Relaxed structures: LaSH

Hydrostatic pressure was applied to LaSH. The atoms and the lattice relaxed at each pressure.

LaSH (P-6m2), relaxed in HSE06 (VASP):
{"group": "P-6m2", "cell": {"a": 3.995, "c": 3.936}, "sites": [["H", "1a", 0, 0, 0], ["La", "1e", "2/3", "1/3", 0], ["S", "1d", "1/3", "2/3", 0.5]]}

LaSH (P-6m2), at 3 GPa, relaxed in HSE06 (VASP):
{"group": "P-6m2", "cell": {"a": 3.953, "c": 3.887}, "sites": [["H", "1a", 0, 0, 0], ["La", "1e", "2/3", "1/3", 0], ["S", "1d", "1/3", "2/3", 0.5]]}

LaSH (P-6m2), at 3 GPa, relaxed in PBEsol (Quantum ESPRESSO):
{"group": "P-6m2", "cell": {"a": 3.922, "c": 3.831}, "sites": [["H", "1a", 0, 0, 0], ["La", "1e", "2/3", "1/3", 0], ["S", "1d", "1/3", "2/3", 0.5]]}

LaSH (P-6m2), at 3 GPa, relaxed in r2SCAN (VASP):
{"group": "P-6m2", "cell": {"a": 3.966, "c": 3.906}, "sites": [["H", "1a", 0, 0, 0], ["La", "1e", "2/3", "1/3", 0], ["S", "1d", "1/3", "2/3", 0.5]]}

LaSH (P-6m2), at 3 GPa, relaxed in LDA (GPAW):
{"group": "P-6m2", "cell": {"a": 3.902, "c": 3.803}, "sites": [["H", "1a", 0, 0, 0], ["La", "1e", "2/3", "1/3", 0], ["S", "1d", "1/3", "2/3", 0.5]]}

LaSH (P-6m2), at 6 GPa, relaxed in HSE06 (VASP):
{"group": "P-6m2", "cell": {"a": 3.916, "c": 3.844}, "sites": [["H", "1a", 0, 0, 0], ["La", "1e", "2/3", "1/3", 0], ["S", "1d", "1/3", "2/3", 0.5]]}

LaSH (P-6m2), at 6 GPa, relaxed in PBEsol (Quantum ESPRESSO):
{"group": "P-6m2", "cell": {"a": 3.887, "c": 3.79}, "sites": [["H", "1a", 0, 0, 0], ["La", "1e", "2/3", "1/3", 0], ["S", "1d", "1/3", "2/3", 0.5]]}

LaSH (P-6m2), at 6 GPa, relaxed in r2SCAN (VASP):
{"group": "P-6m2", "cell": {"a": 3.928, "c": 3.864}, "sites": [["H", "1a", 0, 0, 0], ["La", "1e", "2/3", "1/3", 0], ["S", "1d", "1/3", "2/3", 0.5]]}

LaSH (P-6m2), at 6 GPa, relaxed in LDA (GPAW):
{"group": "P-6m2", "cell": {"a": 3.87, "c": 3.763}, "sites": [["H", "1a", 0, 0, 0], ["La", "1e", "2/3", "1/3", 0], ["S", "1d", "1/3", "2/3", 0.5]]}

LaSH (P-6m2), at 9 GPa, relaxed in HSE06 (VASP):
{"group": "P-6m2", "cell": {"a": 3.884, "c": 3.806}, "sites": [["H", "1a", 0, 0, 0], ["La", "1e", "2/3", "1/3", 0], ["S", "1d", "1/3", "2/3", 0.5]]}

LaSH (P-6m2), at 9 GPa, relaxed in PBEsol (Quantum ESPRESSO):
{"group": "P-6m2", "cell": {"a": 3.857, "c": 3.753}, "sites": [["H", "1a", 0, 0, 0], ["La", "1e", "2/3", "1/3", 0], ["S", "1d", "1/3", "2/3", 0.5]]}

LaSH (P-6m2), at 9 GPa, relaxed in r2SCAN (VASP):
{"group": "P-6m2", "cell": {"a": 3.896, "c": 3.826}, "sites": [["H", "1a", 0, 0, 0], ["La", "1e", "2/3", "1/3", 0], ["S", "1d", "1/3", "2/3", 0.5]]}

LaSH (P-6m2), at 9 GPa, relaxed in LDA (GPAW):
{"group": "P-6m2", "cell": {"a": 3.841, "c": 3.729}, "sites": [["H", "1a", 0, 0, 0], ["La", "1e", "2/3", "1/3", 0], ["S", "1d", "1/3", "2/3", 0.5]]}

LaSH (P-6m2), at 12 GPa, relaxed in HSE06 (VASP):
{"group": "P-6m2", "cell": {"a": 3.855, "c": 3.773}, "sites": [["H", "1a", 0, 0, 0], ["La", "1e", "2/3", "1/3", 0], ["S", "1d", "1/3", "2/3", 0.5]]}

LaSH (P-6m2), at 12 GPa, relaxed in PBEsol (Quantum ESPRESSO):
{"group": "P-6m2", "cell": {"a": 3.829, "c": 3.72}, "sites": [["H", "1a", 0, 0, 0], ["La", "1e", "2/3", "1/3", 0], ["S", "1d", "1/3", "2/3", 0.5]]}

LaSH (P-6m2), at 12 GPa, relaxed in r2SCAN (VASP):
{"group": "P-6m2", "cell": {"a": 3.866, "c": 3.791}, "sites": [["H", "1a", 0, 0, 0], ["La", "1e", "2/3", "1/3", 0], ["S", "1d", "1/3", "2/3", 0.5]]}

LaSH (P-6m2), at 12 GPa, relaxed in LDA (GPAW):
{"group": "P-6m2", "cell": {"a": 3.814, "c": 3.697}, "sites": [["H", "1a", 0, 0, 0], ["La", "1e", "2/3", "1/3", 0], ["S", "1d", "1/3", "2/3", 0.5]]}
